Relaxed surfaces of AlTa2O6 (P42/mnm)

Miller indices refer to the conventional cell with roughly a = 4.7 Å, c = 9.0 Å. A slab's termination, or an adsorbate's site, needn't be the most stable one. Unless it was free, the lattice is the bulk crystal's, which may come from another functional.

A (110) slab (8 Al, 48 O and 16 Ta atoms, net moment 4 μB), relaxed in r2SCAN+rVV10:
72
Lattice="6.5346 0 0 0 8.9692 0 0 0 27.5048" pbc="T T F"
O 0 0 7.433
O 0 3.033 7.531
O 0 5.937 7.531
O 2.055 1.447 8.649
O 4.479 1.447 8.649
Ta 0 1.537 8.576
O 1.953 4.485 8.646
O 4.582 4.485 8.646
Ta 0 7.432 8.576
O 2.055 7.522 8.649
O 4.479 7.522 8.649
Al 0 4.485 8.657
Al 3.267 0 8.928
Ta 3.267 3.023 9.084
Ta 3.267 5.946 9.084
O 0 0 10.034
O 0 3.051 10.033
O 0 5.918 10.033
O 3.267 0 10.688
O 3.267 3.072 10.905
O 3.267 5.897 10.905
Al 0 0 11.895
O 1.287 1.45 12.008
O 5.248 1.45 12.008
Ta 0 3.033 12.039
Ta 0 5.936 12.039
O 1.287 7.519 12.008
O 5.248 7.519 12.008
O 1.413 4.485 12.101
O 5.122 4.485 12.101
Ta 3.267 1.329 12.219
Ta 3.267 7.641 12.219
Al 3.267 4.485 12.31
O 3.267 3.026 13.473
O 3.267 5.943 13.473
O 3.267 0 13.718
O 0 0 13.787
O 0 3.026 14.032
O 0 5.943 14.032
Al 0 4.485 15.195
Ta 0 1.329 15.285
Ta 0 7.641 15.285
O 1.855 4.485 15.404
O 4.68 4.485 15.404
O 1.98 1.45 15.497
O 4.554 1.45 15.497
Ta 3.267 3.033 15.466
Ta 3.267 5.936 15.466
O 1.98 7.519 15.497
O 4.554 7.519 15.497
Al 3.267 0 15.61
O 0 3.072 16.6
O 0 5.897 16.6
O 0 0 16.817
O 3.267 0 17.471
O 3.267 3.051 17.471
O 3.267 5.918 17.471
Ta 0 3.023 18.421
Ta 0 5.946 18.421
Al 0 0 18.577
Al 3.267 4.485 18.848
O 1.212 1.447 18.855
O 5.323 1.447 18.855
Ta 3.267 1.537 18.929
O 1.314 4.485 18.859
O 5.22 4.485 18.859
Ta 3.267 7.432 18.929
O 1.212 7.522 18.855
O 5.323 7.522 18.855
O 3.267 3.033 19.974
O 3.267 5.937 19.974
O 3.267 0 20.072
